Relaxed structures from a DFT study of F on O's site in amorphous In-Ga-Zn oxide (In:Ga:Zn = 2:1:1)

They can include metastable forms and reference structures, such as a clean host or a free molecule. Learned potentials proposed many of the starting structures, and made any amorphous part.

A periodic cell (FGa18In36O98Zn18, charge +1), relaxed in r2SCAN:
171
Lattice="13.1053 0 0 0 13.1053 0 0 0 13.1053" pbc="T T T"
O 4.877 11.352 0.07
O 2.203 2.123 0.243
O 2.464 5.683 0.265
O 10.526 6.776 0.388
In 2.76 11.056 0.433
Zn 11.807 11.558 0.442
O 9.023 4.343 0.455
In 11.143 4.655 0.492
In 8.579 0.004 0.57
O 6.488 0.489 0.573
O 12.394 1.152 0.565
Ga 1.061 0.697 0.667
In 4.527 5.597 0.752
In 8.155 6.319 0.842
Ga 8.999 9.837 0.925
O 7.816 8.394 1.046
In 5.743 2.394 1.072
O 1.822 9.324 1.204
In 1.053 6.936 1.306
O 4.839 8.547 1.54
O 10.341 12.418 1.522
O 12.749 5.417 1.614
O 6.299 5.812 1.86
O 8.933 1.57 2.022
In 5.432 12.174 2.031
In 11.005 1.332 2.106
O 12.67 11.221 2.089
O 4.437 1.268 2.31
In 2.67 2.543 2.293
O 1.59 0.366 2.43
O 10.963 3.467 2.402
O 12.672 8.109 2.414
Ga 0.435 9.698 2.384
O 3.552 11.195 2.427
O 3.97 4.242 2.484
O 9.873 9.63 2.541
O 6.965 10.766 2.479
O 6.904 3.071 2.604
In 8.897 3.828 2.614
In 10.668 7.672 2.55
O 9.261 6.073 2.783
In 6.544 8.721 2.768
O 0.677 2.87 2.904
O 2.417 7.107 2.856
In 3.264 8.995 2.905
In 10.938 11.366 3.316
In 12.64 4.45 3.429
Zn 7.685 1.351 3.501
Zn 3.109 5.565 3.649
O 6.328 0.07 3.712
In 5.905 4.577 3.683
Zn 2.316 12.039 3.7
O 11.605 0.472 3.913
O 1.502 9.916 3.945
In 0.48 1.156 4.137
Zn 7.595 11.582 4.135
Ga 4.711 1.19 4.229
O 4.788 9.097 4.333
O 2.867 2.088 4.421
O 6.946 7.574 4.424
O 7.896 4.544 4.626
O 9.402 11.803 4.636
O 10.332 7.859 4.735
O 4.682 5.809 4.775
O 8.865 1.829 4.926
In 8.648 6.513 4.896
O 3.937 12.688 4.864
O 1.725 5.006 4.969
O 5.61 2.605 5.126
O 11.631 5.086 5.078
O 11.979 10.48 5.063
Zn 10.076 0.414 5.268
Ga 5.138 7.516 5.342
O 1.132 12.618 5.277
Ga 0.388 9.404 5.358
Zn 4.736 10.829 5.368
Ga 2.051 3.267 5.584
O 6.621 10.867 5.648
O 0.284 2.633 5.702
O 0.369 7.546 5.653
Zn 10.376 9.596 5.729
Ga 1.875 6.46 6.135
O 3.174 7.726 6.133
In 7.798 3.041 6.173
In 11.533 6.867 6.296
In 12.032 3.815 6.687
In 2.807 12.809 6.701
O 9.478 6.396 6.925
O 3.545 10.87 6.86
In 12.826 12.117 6.866
O 10.969 0.169 6.994
Zn 4.844 2.475 6.968
O 5.855 7.316 6.993
O 0.75 10.203 7.006
O 2.924 2.939 7.11
Ga 7.541 10.631 7.13
O 9.977 3.423 7.23
O 9.358 10.347 7.163
O 11.197 8.607 7.417
In 2.563 9.168 7.526
O 6.783 1.93 7.656
O 1.11 0.351 7.848
O 7.472 4.536 7.772
O 2.084 5.457 7.836
Zn 5.833 5.65 7.85
O 4.352 0.601 7.863
O 12.278 5.554 7.917
Zn 6.194 0.144 8.036
Zn 10.579 1.802 8.118
Ga 9.213 5.01 8.099
O 7.658 12.128 8.245
O 4.934 4.003 8.413
O 0.981 7.975 8.445
Zn 5.539 8.449 8.493
O 7.196 9.43 8.499
In 9.977 12.015 8.499
O 12.352 2.772 8.612
Ga 3.063 3.99 8.685
In 9.494 8.682 8.731
Ga 0.739 6.239 8.841
O 12.062 11.42 8.793
In 12.569 9.335 8.861
Ga 0.725 1.689 9.038
Zn 6.628 3.235 9.131
O 3.874 9.155 9.135
Zn 3.402 0.593 9.585
O 9.918 0.793 9.578
O 5.562 6.7 9.638
F 8.259 7.218 9.574
O 2.309 2.459 9.678
O 9.744 4.795 9.838
O 9.332 10.547 9.935
O 2.457 12.002 9.915
In 11.718 4.328 9.991
O 11.125 8.253 10.098
Ga 3.649 10.641 10.166
In 7.245 10.834 10.172
O 5.253 11.498 10.275
O 0.283 5.406 10.405
O 3.288 4.705 10.542
O 0.088 0.924 10.575
O 2.414 7.185 10.642
Ga 8.511 1.231 10.717
O 7.651 2.844 10.661
Ga 4.064 6.419 10.692
O 0.556 9.857 10.651
In 0.432 11.956 10.69
Ga 6.829 7.209 10.943
O 7.426 12.889 10.927
O 4.38 1.244 11.117
O 6.651 9.036 11.277
Zn 8.574 4.337 11.512
Ga 1.651 8.634 11.451
Zn 10.046 10.989 11.626
In 3.291 2.894 11.725
Zn 1.588 5.673 11.719
O 11.621 12.136 11.742
In 11.515 1.268 11.752
O 3.194 9.716 11.836
O 11.513 3.469 11.88
O 7.712 6.019 11.928
In 5.571 12.887 11.859
In 11.465 8.019 12.102
O 5.001 6.962 12.21
O 9.509 1.239 12.276
O 0.408 7.643 12.47
In 5.194 9.118 12.734
O 1.327 12.276 12.753
O 4.872 3.688 12.891
O 8.424 11.165 12.873
O 10.679 9.717 12.997

A periodic cell (FGa18In36O98Zn18, charge +1), relaxed in HSE06:
171
Lattice="13.1053 0 0 0 13.1053 0 0 0 13.1053" pbc="T T T"
O 4.863 11.363 0.08
O 2.198 2.14 0.267
O 2.465 5.686 0.25
O 9.028 4.365 0.434
O 10.547 6.777 0.371
In 2.763 11.059 0.45
In 11.139 4.665 0.466
Zn 11.78 11.527 0.469
In 8.589 0.012 0.572
O 6.493 0.479 0.58
O 12.402 1.181 0.587
Ga 1.064 0.711 0.697
In 4.518 5.565 0.732
In 8.154 6.326 0.824
Ga 9.014 9.832 0.924
In 5.726 2.364 1.074
O 7.846 8.388 1.069
O 1.829 9.345 1.219
In 1.058 6.923 1.295
O 4.85 8.591 1.541
O 10.342 12.433 1.543
O 12.764 5.391 1.573
O 6.295 5.809 1.818
O 8.938 1.583 2.01
In 5.437 12.151 2.033
In 11.002 1.331 2.115
O 12.655 11.194 2.109
O 4.421 1.278 2.312
In 2.669 2.557 2.315
O 10.947 3.47 2.368
O 12.669 8.09 2.386
Ga 0.435 9.679 2.395
O 3.552 11.204 2.437
O 1.573 0.386 2.461
O 3.963 4.255 2.476
In 10.666 7.679 2.548
O 9.895 9.63 2.53
O 6.953 10.758 2.503
O 6.897 3.078 2.57
In 8.885 3.832 2.561
O 9.271 6.073 2.755
O 2.423 7.115 2.828
In 6.547 8.725 2.76
In 3.265 8.997 2.902
O 0.693 2.889 2.958
In 10.934 11.359 3.329
In 12.605 4.445 3.38
Zn 7.68 1.364 3.486
In 5.911 4.602 3.628
O 6.32 0.075 3.686
Zn 3.112 5.585 3.657
Zn 2.317 12.058 3.707
O 11.607 0.504 3.915
O 1.496 9.896 3.951
In 0.473 1.167 4.165
Ga 4.71 1.191 4.223
Zn 7.58 11.588 4.155
O 4.78 9.085 4.333
O 2.887 2.104 4.428
O 6.965 7.586 4.408
O 7.886 4.536 4.574
O 9.397 11.818 4.618
O 4.715 5.825 4.737
O 10.334 7.837 4.721
O 8.826 1.804 4.946
In 8.65 6.495 4.859
O 3.933 12.698 4.874
O 1.774 5.014 5
O 11.963 10.441 5.047
O 5.617 2.595 5.127
O 11.688 5.07 5.062
Zn 10.076 0.417 5.269
Ga 5.159 7.516 5.334
O 1.12 12.628 5.297
Ga 0.379 9.397 5.361
Zn 4.726 10.818 5.375
Ga 2.064 3.273 5.592
O 0.314 2.617 5.743
O 0.364 7.544 5.682
O 6.608 10.886 5.674
Zn 10.387 9.56 5.758
In 7.729 3.033 6.12
Ga 1.874 6.458 6.161
O 3.169 7.72 6.16
In 11.527 6.847 6.279
In 12.054 3.809 6.678
In 2.805 12.802 6.701
O 9.495 6.313 6.84
O 3.508 10.865 6.845
In 12.841 12.122 6.902
O 10.983 0.15 6.988
Zn 4.832 2.475 6.976
O 5.848 7.318 6.991
O 0.731 10.196 7.007
O 2.933 2.956 7.122
Ga 7.535 10.624 7.143
O 10.024 3.393 7.206
O 9.348 10.328 7.176
O 11.171 8.561 7.444
In 2.545 9.166 7.525
O 6.759 1.933 7.635
O 7.486 4.513 7.729
O 1.124 0.342 7.869
O 4.34 0.582 7.865
O 2.074 5.458 7.863
O 12.28 5.543 7.893
Zn 5.862 5.655 7.859
Zn 6.195 0.146 8.005
Ga 9.241 4.956 8.038
Zn 10.604 1.784 8.113
O 7.654 12.127 8.24
O 4.938 4.021 8.43
O 0.972 7.98 8.467
Zn 5.517 8.451 8.489
O 7.163 9.45 8.517
In 9.969 12.013 8.484
O 12.368 2.771 8.624
Ga 3.067 3.995 8.698
Ga 0.71 6.24 8.833
In 9.514 8.725 8.78
O 12.033 11.399 8.778
In 12.567 9.339 8.859
Ga 0.731 1.682 9.053
Zn 6.643 3.228 9.109
O 3.854 9.183 9.123
O 9.886 0.774 9.543
Zn 3.41 0.592 9.595
F 8.272 7.265 9.578
O 2.308 2.461 9.692
O 5.564 6.712 9.65
O 9.757 4.792 9.789
O 9.31 10.571 9.942
In 11.717 4.313 9.984
O 2.454 12.012 9.953
O 11.133 8.308 10.131
Ga 3.641 10.649 10.174
In 7.226 10.846 10.165
O 5.244 11.496 10.3
O 0.239 5.442 10.408
O 0.074 0.91 10.577
O 7.673 2.836 10.639
O 3.281 4.699 10.565
O 0.577 9.873 10.637
Ga 8.515 1.215 10.708
Ga 4.069 6.409 10.703
O 2.433 7.193 10.65
In 0.452 11.958 10.743
Ga 6.828 7.234 10.946
O 7.413 12.887 10.937
O 4.369 1.23 11.148
O 6.638 9.05 11.301
Ga 1.656 8.64 11.438
Zn 8.57 4.357 11.469
Zn 10.051 11.003 11.625
In 3.288 2.879 11.739
Zn 1.589 5.681 11.695
In 11.535 1.266 11.785
O 3.193 9.722 11.844
O 11.642 12.135 11.769
O 11.506 3.468 11.87
O 7.723 6.041 11.913
In 5.569 12.882 11.871
In 11.486 8.028 12.116
O 4.999 6.956 12.218
O 9.525 1.205 12.256
O 0.421 7.671 12.477
In 5.163 9.115 12.727
O 1.349 12.295 12.786
O 4.868 3.659 12.899
O 8.447 11.178 12.902
O 10.682 9.718 12.99

A periodic cell (FGa18In36O98Zn18, charge -1), relaxed in r2SCAN:
171
Lattice="13.1053 0 0 0 13.1053 0 0 0 13.1053" pbc="T T T"
O 4.815 11.577 0.121
O 2.11 2.078 0.22
O 2.086 5.427 0.256
In 6.242 9.89 0.261
Zn 11.657 11.461 0.333
O 12.308 0.921 0.443
In 11.03 4.442 0.37
In 2.853 10.93 0.4
O 6.438 0.65 0.535
In 8.411 12.895 0.59
Ga 1.008 0.619 0.656
O 8.905 4.382 0.699
O 10.062 7.395 0.792
In 4.231 5.659 0.968
Ga 9.461 9.187 1.043
In 5.768 2.522 1.129
In 8.013 6.371 1.165
O 1.844 9.277 1.223
In 0.963 6.907 1.258
O 7.715 8.584 1.261
O 10.186 12.197 1.418
O 5.035 8.833 1.598
O 12.288 5.641 1.746
In 10.884 1.182 1.927
O 8.827 1.373 1.988
O 6.137 5.792 1.982
O 12.601 11.195 1.986
In 5.252 12.424 2.072
In 2.615 2.565 2.228
O 4.417 1.349 2.34
O 10.921 3.305 2.287
Ga 0.453 9.745 2.346
O 1.568 0.351 2.41
O 2.796 6.938 2.419
O 6.837 10.975 2.378
O 12.838 8.094 2.518
O 3.524 11.218 2.459
O 3.854 4.234 2.592
O 0.608 2.869 2.731
O 6.934 3.114 2.69
O 10.122 9.476 2.7
In 10.916 7.35 2.764
In 3.315 8.967 2.809
In 8.949 3.785 2.913
O 9.214 5.954 2.989
In 6.494 8.969 3.141
In 10.905 11.354 3.303
In 12.518 4.325 3.382
Zn 7.639 1.382 3.532
Zn 2.264 12.008 3.722
O 6.251 0.159 3.806
O 11.606 0.458 3.756
In 5.826 4.531 3.81
Zn 3.015 5.619 3.79
O 1.532 9.957 3.902
In 0.47 1.169 4.064
Zn 7.543 11.75 4.114
Ga 4.586 1.266 4.287
O 2.747 2.087 4.373
O 4.646 9.044 4.431
O 9.346 12.034 4.513
O 6.913 7.625 4.601
O 8.983 2.163 4.709
O 7.74 4.615 4.845
O 4.617 5.802 4.849
O 10.358 7.774 4.77
O 3.887 12.716 4.894
O 1.683 5.034 5.048
O 11.499 4.988 4.993
In 8.597 6.531 5.031
Zn 10.106 0.624 5.111
O 5.465 2.663 5.121
O 11.969 10.533 5.065
Ga 0.41 9.454 5.303
O 1.11 12.646 5.256
O 6.624 10.621 5.419
Zn 4.716 10.876 5.351
Ga 4.961 7.472 5.504
O 0.322 7.626 5.453
O 0.261 2.658 5.577
Ga 2.043 3.279 5.596
Zn 10.464 9.494 5.715
O 3.026 7.657 6.133
In 11.611 6.814 6.228
In 8.076 3.181 6.338
Ga 1.611 6.432 6.344
In 12.094 3.837 6.696
O 10.943 0.281 6.843
In 12.782 12.161 6.783
In 2.835 12.819 6.779
O 9.624 6.284 6.893
O 3.599 10.883 6.887
Zn 4.943 2.46 7.01
O 9.24 10.129 7.001
O 0.794 10.232 6.96
Ga 7.449 10.577 7.02
O 2.954 2.919 7.096
O 5.755 7.276 7.13
O 10.034 3.408 7.258
O 13.026 5.644 7.335
O 11.219 8.509 7.415
In 2.606 9.171 7.504
O 6.921 2.046 7.647
O 7.783 12.264 7.665
O 1.104 0.315 7.834
O 4.489 0.611 7.875
O 7.649 4.657 8.039
O 2.442 5.536 8.034
Zn 10.744 1.813 8.144
Zn 5.911 5.645 8.055
In 9.823 12.08 8.229
Zn 6.396 0.275 8.34
Ga 9.407 5.161 8.344
O 1.002 7.92 8.285
O 12.433 2.783 8.529
O 5.017 3.941 8.51
O 7.104 9.519 8.535
O 11.814 11.348 8.504
Ga 3.131 3.922 8.713
Zn 5.54 8.403 8.662
In 9.476 8.731 8.654
In 12.63 9.372 8.679
Ga 0.75 1.703 9.011
Ga 1.015 6.232 8.983
Zn 6.75 3.268 9.194
O 3.829 9.093 9.17
F 8.641 6.998 9.374
Zn 3.532 0.623 9.585
O 9.998 0.796 9.568
O 2.374 2.373 9.655
O 5.467 6.691 9.841
O 9.239 10.674 9.778
O 2.616 12.013 9.857
O 7.139 0.17 10.24
In 11.272 4.564 10.185
O 0.175 5.208 10.227
O 11.079 8.68 10.183
Ga 3.698 10.564 10.246
O 0.604 9.902 10.408
In 7.264 10.682 10.381
O 5.313 11.396 10.351
O 0.143 0.864 10.522
O 3.179 4.617 10.599
O 2.153 7.072 10.614
Ga 8.542 1.252 10.659
O 7.86 2.988 10.718
Ga 3.845 6.343 10.737
In 0.714 11.976 10.768
Zn 10.738 10.532 10.942
O 4.436 1.267 11.159
Ga 1.524 8.648 11.4
Ga 6.322 7.149 11.479
O 6.613 8.945 11.508
In 11.441 1.045 11.557
O 11.811 11.959 11.597
Zn 1.303 5.445 11.691
In 3.276 2.846 11.771
O 11.284 3.147 11.767
O 2.994 9.726 11.781
In 5.711 12.912 11.804
O 10.993 5.781 11.884
Zn 8.151 4.279 12.03
In 11.283 7.78 12.107
O 9.416 0.867 12.216
O 7.585 6.095 12.189
O 4.668 6.774 12.335
O 0.271 7.785 12.498
O 7.49 11.409 12.458
O 10.551 9.771 12.785
O 1.447 12.236 12.769
O 4.749 3.748 13.012

A periodic cell (FGa18In36O98Zn18, charge -1), relaxed in HSE06:
171
Lattice="13.1053 0 0 0 13.1053 0 0 0 13.1053" pbc="T T T"
O 4.817 11.579 0.138
O 2.108 2.091 0.242
In 11.017 4.456 0.342
O 2.088 5.443 0.256
In 6.243 9.907 0.289
Zn 11.629 11.444 0.342
In 2.856 10.929 0.406
O 6.444 0.646 0.539
O 12.313 0.95 0.453
In 8.425 12.933 0.563
Ga 1.007 0.63 0.676
O 8.904 4.393 0.676
O 10.062 7.395 0.786
In 4.229 5.638 0.97
Ga 9.448 9.176 1.031
In 5.743 2.494 1.138
In 8.008 6.365 1.158
In 0.966 6.911 1.246
O 1.842 9.289 1.231
O 7.709 8.571 1.257
O 10.173 12.216 1.419
O 5.022 8.83 1.591
O 12.289 5.632 1.698
In 10.888 1.18 1.934
O 8.839 1.397 1.969
O 6.136 5.793 1.979
O 12.575 11.168 1.992
In 5.248 12.404 2.086
O 4.402 1.33 2.336
In 2.606 2.562 2.251
O 10.908 3.308 2.252
O 1.544 0.364 2.433
O 2.779 6.944 2.423
Ga 0.446 9.733 2.351
O 6.793 10.926 2.411
O 12.834 8.078 2.502
O 3.514 11.216 2.459
O 3.85 4.226 2.586
O 6.926 3.115 2.664
In 10.906 7.37 2.749
O 10.118 9.475 2.678
O 0.615 2.881 2.781
In 3.31 8.965 2.804
In 8.936 3.773 2.86
O 9.224 5.939 2.966
In 6.47 8.916 3.124
In 12.481 4.33 3.322
In 10.889 11.343 3.299
Zn 7.641 1.383 3.517
Zn 2.254 12.014 3.726
O 6.255 0.153 3.781
O 11.607 0.469 3.75
In 5.831 4.523 3.802
Zn 3.026 5.622 3.787
O 1.518 9.949 3.902
In 0.46 1.175 4.091
Zn 7.515 11.718 4.134
Ga 4.585 1.259 4.278
O 2.757 2.086 4.376
O 4.64 9.023 4.425
O 9.331 12.037 4.474
O 6.944 7.637 4.604
O 8.979 2.149 4.701
O 7.745 4.604 4.818
O 4.642 5.815 4.82
O 10.366 7.76 4.753
O 3.887 12.719 4.897
O 11.564 4.976 4.981
In 8.608 6.514 4.998
O 11.95 10.509 5.049
Zn 10.105 0.605 5.108
O 5.461 2.659 5.099
O 1.726 5.028 5.072
Ga 0.396 9.455 5.302
O 1.097 12.65 5.268
Zn 4.704 10.856 5.363
Ga 4.95 7.467 5.517
O 0.329 7.629 5.471
O 6.605 10.64 5.478
O 0.295 2.628 5.625
Ga 2.06 3.271 5.603
Zn 10.462 9.472 5.736
In 11.619 6.806 6.208
O 3.026 7.649 6.166
In 8.103 3.187 6.315
Ga 1.616 6.42 6.346
In 12.122 3.836 6.686
O 10.954 0.26 6.839
O 9.653 6.223 6.827
In 12.794 12.161 6.806
In 2.845 12.82 6.774
O 3.546 10.876 6.865
Zn 4.956 2.467 7.002
O 9.232 10.114 7.021
O 0.77 10.222 6.962
O 2.982 2.927 7.098
O 5.744 7.283 7.136
Ga 7.451 10.584 7.059
O 10.058 3.394 7.231
O 13.03 5.648 7.327
O 11.212 8.48 7.428
In 2.583 9.168 7.511
O 6.929 2.063 7.612
O 7.805 12.272 7.68
O 1.127 0.297 7.842
O 4.494 0.602 7.877
O 7.671 4.661 8.011
Zn 10.772 1.805 8.131
O 2.429 5.524 8.052
Zn 5.936 5.658 8.07
In 9.826 12.089 8.241
Zn 6.418 0.295 8.338
Ga 9.438 5.14 8.298
O 0.996 7.929 8.319
O 12.456 2.771 8.508
O 5.027 3.957 8.522
O 11.792 11.327 8.485
O 7.084 9.542 8.569
Ga 3.142 3.918 8.718
Zn 5.526 8.412 8.664
In 9.497 8.765 8.678
In 12.622 9.37 8.677
Ga 0.76 1.691 9.01
Ga 1.001 6.229 8.975
Zn 6.777 3.277 9.165
O 3.82 9.133 9.157
F 8.675 7.015 9.318
O 9.992 0.801 9.549
Zn 3.539 0.63 9.59
O 2.375 2.373 9.656
O 9.229 10.685 9.796
O 5.458 6.708 9.86
O 2.62 12.026 9.898
In 11.268 4.583 10.181
O 0.156 5.237 10.233
O 11.085 8.698 10.192
O 7.125 0.21 10.257
Ga 3.7 10.578 10.259
O 0.597 9.918 10.405
In 7.262 10.667 10.416
O 5.323 11.392 10.387
O 0.134 0.848 10.511
Ga 8.552 1.268 10.643
O 3.175 4.604 10.619
O 2.164 7.077 10.623
O 7.888 3.007 10.694
Ga 3.842 6.328 10.749
In 0.73 11.978 10.809
Zn 10.746 10.548 10.946
O 4.416 1.252 11.192
Ga 1.517 8.655 11.386
Ga 6.3 7.165 11.502
O 6.601 8.955 11.547
In 11.461 1.062 11.572
O 11.822 11.971 11.615
Zn 1.317 5.455 11.68
In 3.279 2.837 11.788
O 11.301 3.165 11.757
O 2.976 9.74 11.783
In 5.711 12.914 11.815
O 10.957 5.798 11.865
Zn 8.152 4.312 11.998
In 11.285 7.784 12.104
O 9.435 0.879 12.193
O 7.575 6.117 12.19
O 4.662 6.75 12.347
O 0.265 7.8 12.495
O 7.495 11.417 12.48
O 10.534 9.763 12.779
O 1.459 12.248 12.799
O 4.747 3.729 13.025

A periodic cell (Ga18In36O99Zn18), relaxed in r2SCAN:
171
Lattice="13.1053 0 0 0 13.1053 0 0 0 13.1053" pbc="T T T"
In 6.259 9.928 0.143
O 4.829 11.613 0.079
O 2.035 2.132 0.198
O 2.06 5.52 0.256
Zn 11.671 11.504 0.309
O 12.286 0.828 0.433
In 11.236 4.436 0.386
O 9.095 4.499 0.415
In 2.871 10.967 0.374
O 6.446 0.683 0.524
Ga 1.005 0.629 0.628
In 8.399 12.92 0.552
O 10.135 7.338 0.676
In 4.204 5.691 0.922
In 5.728 2.56 1.049
In 8.034 6.375 0.985
Ga 9.519 9.139 0.968
O 7.754 8.592 1.13
O 1.866 9.337 1.239
In 0.998 6.978 1.344
O 10.15 12.207 1.401
O 5.059 8.896 1.507
In 10.908 1.176 1.929
O 12.32 5.685 1.907
O 6.171 5.822 1.869
O 8.861 1.489 1.952
O 12.584 11.223 1.974
In 5.275 12.459 2.033
In 2.601 2.61 2.189
O 4.41 1.394 2.304
O 10.984 3.319 2.269
O 6.884 11.021 2.331
O 1.559 0.384 2.391
O 2.85 7.007 2.433
Ga 0.474 9.805 2.359
O 3.538 11.278 2.435
In 8.947 3.776 2.507
O 6.935 3.175 2.606
O 3.875 4.268 2.573
O 12.838 8.162 2.561
O 0.597 2.918 2.746
In 10.93 7.304 2.736
O 10.109 9.4 2.665
In 3.365 9.041 2.783
O 9.174 5.93 2.891
In 6.548 8.999 3.003
In 10.883 11.319 3.254
Zn 7.644 1.451 3.505
In 12.516 4.336 3.519
In 5.864 4.616 3.738
Zn 3.054 5.635 3.743
Zn 2.279 12.058 3.709
O 6.266 0.202 3.756
O 11.592 0.468 3.768
O 1.557 9.972 3.917
In 0.456 1.199 4.041
Zn 7.529 11.773 4.098
Ga 4.594 1.316 4.24
O 2.743 2.146 4.339
O 4.736 9.147 4.353
O 6.957 7.721 4.532
O 9.351 11.985 4.484
O 8.925 2.098 4.79
O 4.653 5.891 4.793
O 10.355 7.691 4.797
O 7.677 4.706 4.907
O 3.882 12.788 4.875
O 1.682 5.09 4.999
In 8.582 6.548 4.975
O 11.986 10.492 4.989
Zn 10.072 0.583 5.104
O 5.509 2.693 5.098
O 11.489 5.05 5.135
O 1.091 12.689 5.238
Ga 0.417 9.42 5.288
Zn 4.718 10.95 5.335
Ga 5.073 7.574 5.406
O 0.197 2.771 5.535
O 0.366 7.563 5.519
O 6.619 10.732 5.476
Ga 2.018 3.324 5.557
Zn 10.44 9.515 5.612
O 3.138 7.809 6.067
Ga 1.84 6.539 6.22
In 7.897 3.145 6.266
In 11.611 6.845 6.343
In 12.051 3.848 6.783
In 12.761 12.166 6.759
In 2.804 12.892 6.757
O 10.883 0.292 6.864
O 0.79 10.238 6.931
O 9.271 10.198 6.927
O 3.577 10.959 6.853
Zn 4.895 2.428 6.965
Ga 7.463 10.505 7.034
O 2.875 2.87 7.057
O 5.769 7.315 7.065
O 9.946 3.545 7.321
O 9.416 6.682 7.261
O 11.29 8.647 7.307
In 2.618 9.25 7.491
O 6.894 1.987 7.655
O 1.039 0.36 7.793
O 2.242 5.475 7.795
O 4.443 0.639 7.88
O 7.487 4.658 7.93
Zn 5.764 5.646 7.913
O 12.403 5.617 7.878
O 7.672 12.052 8.008
Zn 10.591 1.836 8.118
Ga 9.223 5.107 8.233
O 1.012 7.897 8.229
O 4.948 3.937 8.342
In 9.829 12.053 8.268
Zn 6.328 0.253 8.386
In 9.494 8.645 8.481
O 7.266 9.294 8.502
O 11.846 11.367 8.504
O 12.318 2.764 8.625
Ga 3.07 3.912 8.648
Zn 5.551 8.383 8.645
In 12.659 9.381 8.656
Ga 0.939 6.199 8.905
Ga 0.702 1.682 9.028
O 3.862 9.137 9.125
Zn 6.649 3.275 9.162
Zn 3.492 0.642 9.597
O 9.94 0.806 9.566
O 2.321 2.372 9.622
O 9.297 10.573 9.742
O 5.43 6.691 9.78
O 2.588 12.009 9.803
O 9.818 5.072 9.949
O 0.603 4.899 10.144
O 11.036 8.518 10.111
In 11.74 4.361 10.232
Ga 3.736 10.611 10.201
O 5.338 11.463 10.249
O 7.095 0.266 10.269
In 7.3 10.755 10.251
O 3.351 4.579 10.439
O 0.581 9.883 10.403
O 0.124 0.852 10.542
O 2.135 7.082 10.571
Ga 8.493 1.351 10.659
O 7.768 3.042 10.675
Ga 3.808 6.314 10.717
In 0.702 11.963 10.75
Zn 10.751 10.435 10.922
O 4.33 1.269 11.206
Ga 6.274 7.204 11.412
Ga 1.603 8.681 11.365
O 6.536 9.012 11.374
In 11.398 0.982 11.544
Zn 8.576 4.578 11.52
O 11.787 11.918 11.548
In 3.174 2.91 11.718
O 3.04 9.779 11.742
O 11.353 3.079 11.826
Zn 0.978 5.739 11.825
In 5.693 12.957 11.775
O 11.932 5.723 11.997
O 7.686 6.257 11.991
In 11.402 7.743 12.074
O 9.389 0.907 12.198
O 4.66 6.791 12.29
O 7.509 11.437 12.377
O 0.381 7.874 12.526
O 1.443 12.244 12.745
O 10.656 9.737 12.766
O 4.627 3.775 13.006
